Relaxed structures: InAs0.875Sb0.125/In0.5Al0.5As on InAs(001)

Each layer is strained to the substrate's lattice, and an alloy is one quasirandom cell.

A superlattice of the two layers (Al12As45In36Sb3), relaxed in r2SCAN:
96
Lattice="8.6069 0 0 0 8.6069 0 0 0 35.5144" pbc="T T T"
In 0.068 4.329 0.718
In 4.227 4.331 0.769
In 4.316 8.583 0.815
In 8.593 8.581 0.811
As 2.136 4.329 2.344
As 2.153 8.582 2.333
Sb 6.465 4.31 2.379
As 6.454 8.597 2.369
In 2.159 2.146 3.849
In 2.148 6.462 3.908
In 6.445 2.06 3.976
In 6.457 6.545 4.003
As 0.031 2.136 5.416
As 4.271 2.138 5.458
As 0.023 6.47 5.483
As 4.28 6.469 5.482
In 0.017 0.03 6.977
In 4.288 0.006 7.011
In 0.005 4.273 6.956
In 4.301 4.298 6.993
As 2.134 0.024 8.51
As 6.475 0.024 8.505
As 2.135 4.279 8.514
As 6.475 4.279 8.509
In 2.067 6.469 9.982
In 6.548 6.457 10.001
In 2.146 2.134 10.07
In 6.463 2.149 10.087
As 0.015 2.132 11.618
As 4.29 2.108 11.604
As 0.019 6.482 11.62
Sb 4.293 6.482 11.617
In 0.087 4.303 13.108
In 0.009 0.011 13.204
In 4.201 4.198 13.164
In 4.303 0.089 13.298
Sb 6.456 4.284 14.742
As 2.131 0.032 14.796
As 6.482 0.028 14.788
As 2.138 4.273 14.762
In 2.171 6.445 16.273
In 6.459 2.087 16.412
In 2.146 2.165 16.361
In 6.432 6.529 16.356
As 0.018 6.375 17.812
As 4.3 2.134 17.938
As 0.003 2.228 17.909
As 4.28 6.476 17.888
Al 4.315 4.323 19.185
Al 8.59 4.331 19.201
Al 4.298 8.59 19.235
In 0.003 8.574 19.288
As 2.156 4.31 20.457
As 6.445 4.402 20.528
As 2.278 8.606 20.632
As 6.326 8.511 20.663
In 6.414 2.193 22.036
Al 6.414 6.417 22.009
In 2.196 2.207 22.058
In 2.197 6.405 22.061
As 8.487 6.449 23.374
As 8.603 2.151 23.5
As 4.432 6.334 23.507
As 4.311 2.261 23.63
Al 4.343 4.335 24.971
In 8.562 4.34 24.959
In 4.343 8.566 24.972
In 8.562 8.564 24.958
As 2.258 4.419 26.315
As 6.342 4.304 26.438
As 2.147 8.498 26.435
As 6.457 0.001 26.558
In 2.191 2.191 27.781
Al 6.424 2.191 27.792
Al 2.188 6.419 27.768
Al 6.424 6.419 27.779
As 8.606 6.327 29.01
As 8.498 2.272 29.132
As 4.31 6.448 29.136
As 4.423 2.158 29.254
In 8.555 8.565 30.447
Al 4.337 4.338 30.509
Al 8.572 4.34 30.493
Al 4.348 8.572 30.492
As 2.149 4.308 31.737
As 2.241 0.001 31.764
As 6.457 4.423 31.871
As 6.359 8.495 31.943
In 2.168 2.149 33.27
In 6.44 2.174 33.321
Al 6.438 6.443 33.342
In 2.173 6.463 33.275
As 4.383 6.461 34.741
As 8.531 6.48 34.701
As 0.022 2.128 34.791
As 4.282 2.148 34.827
